Relaxed structures from a DFT study of the aqueous equilibrium [Ge(C2H4NO2)(OH)3(H2O)] + C2H5NO2 ⇌ [Ge(C2H4NO2)2(OH)2] + 2 H2O; ligand, in any protonation state: glycinate

They can include metastable forms and fragments. Learned potentials proposed many of the starting structures.

A dissolved species (4 C, 1 Ge, 10 H, 2 N and 6 O atoms, singlet), relaxed in B3LYP-D4 in a continuum of water:
23
pbc="F F F"
Ge -0.406 0.655 -0.263
N -1.976 -0.624 -0.04
C -1.751 -1.543 1.095
C -0.646 -1.011 2.002
O 0.032 -0.009 1.538
O -0.427 -1.538 3.091
H -2.126 -1.14 -0.912
H -2.815 -0.055 0.112
H -2.668 -1.684 1.681
H -1.428 -2.522 0.716
N 1.481 1.422 -0.243
C 2.491 0.358 -0.415
C 1.848 -0.912 -0.961
O 0.552 -0.931 -0.97
O 2.547 -1.849 -1.343
H 1.628 1.935 0.632
H 1.542 2.11 -1
H 2.937 0.112 0.559
H 3.294 0.678 -1.091
O -1.182 2.107 0.533
O -0.857 1.183 -1.96
H -1.52 2.714 -0.142
H -0.55 0.544 -2.62

A dissolved species (4 C, 1 Ge, 12 H, 2 N and 7 O atoms, singlet), relaxed in B3LYP-D4 in a continuum of water:
26
pbc="F F F"
Ge 0.15 -0.42 0.992
N 0.154 2.776 -0.848
C 1.27 2.064 -1.516
C 0.965 0.586 -1.754
O 1.584 0 -2.645
O 0.067 0.035 -1.009
H -0.669 2.84 -1.46
H 0.429 3.737 -0.608
H 1.5 2.559 -2.467
H 2.154 2.129 -0.865
N -1.686 -1.199 0.53
C -1.561 -2.478 -0.193
C -0.127 -2.995 -0.133
O 0.143 -4.118 -0.563
O 0.749 -2.189 0.371
H -2.207 -0.511 -0.019
H -2.194 -1.324 1.411
H -2.232 -3.239 0.227
H -1.82 -2.337 -1.251
O -0.09 -1.004 2.73
O -0.6 1.272 1.246
O 1.927 0.027 1.076
H -0.148 2.278 0.046
H 0.757 -0.986 3.201
H -0.527 1.54 2.175
H 2.014 0.959 1.327

A dissolved species (4 C, 1 Ge, 10 H, 2 N and 6 O atoms, singlet), relaxed in B3LYP-D4 in a continuum of water:
23
pbc="F F F"
Ge -0.122 -0.712 0.026
N 1.831 -0.702 0.606
C 2.662 0.091 -0.324
C 1.791 0.893 -1.285
O 0.521 0.637 -1.251
O 2.301 1.712 -2.047
H 1.883 -0.324 1.557
H 2.157 -1.672 0.658
H 3.318 0.78 0.225
H 3.292 -0.579 -0.925
N -1.981 -0.126 -0.563
C -2.34 1.185 0.017
C -1.403 1.542 1.166
O -0.362 0.783 1.304
O -1.642 2.512 1.884
H -2.64 -0.851 -0.264
H -2.017 -0.101 -1.587
H -3.376 1.188 0.379
H -2.24 1.967 -0.749
O 0.077 -1.968 -1.29
O -0.652 -1.925 1.295
H -0.183 -2.842 -0.962
H -0.876 -1.488 2.129

A dissolved species (4 C, 1 Ge, 10 H, 2 N and 6 O atoms, singlet), relaxed in B3LYP-D4 in a continuum of water:
23
pbc="F F F"
Ge -0.75 0.086 0.077
N -0.228 0.124 2.044
C 0.976 -0.695 2.292
C 1.235 -1.634 1.119
O 0.524 -1.42 0.057
O 2.089 -2.515 1.204
H -0.083 1.096 2.336
H -1.027 -0.228 2.581
H 1.852 -0.04 2.394
H 0.874 -1.283 3.214
N -0.651 -0.025 -1.953
C 0.633 0.509 -2.454
C 1.327 1.334 -1.376
O 0.816 1.257 -0.189
O 2.322 2.004 -1.65
H -0.787 -0.997 -2.245
H -1.44 0.509 -2.329
H 0.483 1.129 -3.348
H 1.3 -0.323 -2.717
O -1.762 1.617 0.14
O -2.084 -1.163 0.252
H -2.658 1.45 0.471
H -2.96 -0.789 0.077

A dissolved species with 12 outer waters (4 C, 1 Ge, 34 H, 2 N and 18 O atoms, singlet), relaxed in B3LYP-D4 in a continuum of water:
59
pbc="F F F"
Ge 0.146 -0.296 -0.176
N -1.45 -1.392 0.408
C -1.192 -2.059 1.7
C -0.004 -1.421 2.405
O 0.71 -0.625 1.685
O 0.249 -1.677 3.586
H -1.652 -2.102 -0.314
H -2.268 -0.77 0.516
H -2.074 -2.007 2.351
H -0.949 -3.117 1.529
N 2.044 0.355 -0.395
C 2.985 -0.769 -0.575
C 2.241 -2.09 -0.723
O 0.962 -2.04 -0.591
O 2.854 -3.141 -0.945
H 2.302 0.907 0.452
H 2.075 0.986 -1.203
H 3.645 -0.852 0.3
H 3.613 -0.618 -1.463
O -0.462 1.374 0.32
O -0.381 -0.103 -1.93
H -1.341 1.599 -0.067
H -0.299 -0.933 -2.46
O -2.966 2.148 -0.598
H -2.966 1.801 -1.528
H -3.108 3.104 -0.66
O -1.214 1.665 2.896
H -1.489 2.588 2.999
H -0.871 1.597 1.965
O 1.094 1.995 -3.038
H 0.519 1.25 -2.752
H 0.985 2.658 -2.325
O -1.462 -3.782 -1.34
H -0.663 -4.317 -1.099
H -2.178 -4.422 -1.465
O -2.66 0.892 -2.953
H -2.407 1.451 -3.703
H -1.804 0.529 -2.598
O -0.392 -2.393 -3.446
H -0.859 -2.95 -2.777
H -1.028 -2.277 -4.168
O 2.87 1.703 1.99
H 2.749 2.665 1.82
H 2.289 1.496 2.756
O -3.5 0.436 1.524
H -2.825 0.77 2.148
H -3.456 1.077 0.782
O 1.181 1.082 4.203
H 1.115 0.109 4.169
H 0.322 1.366 3.81
O 2.513 4.356 1.242
H 1.842 4.164 0.541
H 2.047 4.902 1.893
O 0.727 3.59 -0.694
H 0.006 4.226 -0.815
H 0.301 2.792 -0.282
O 0.863 -5.13 -0.731
H 1.07 -5.866 -1.326
H 1.6 -4.485 -0.851
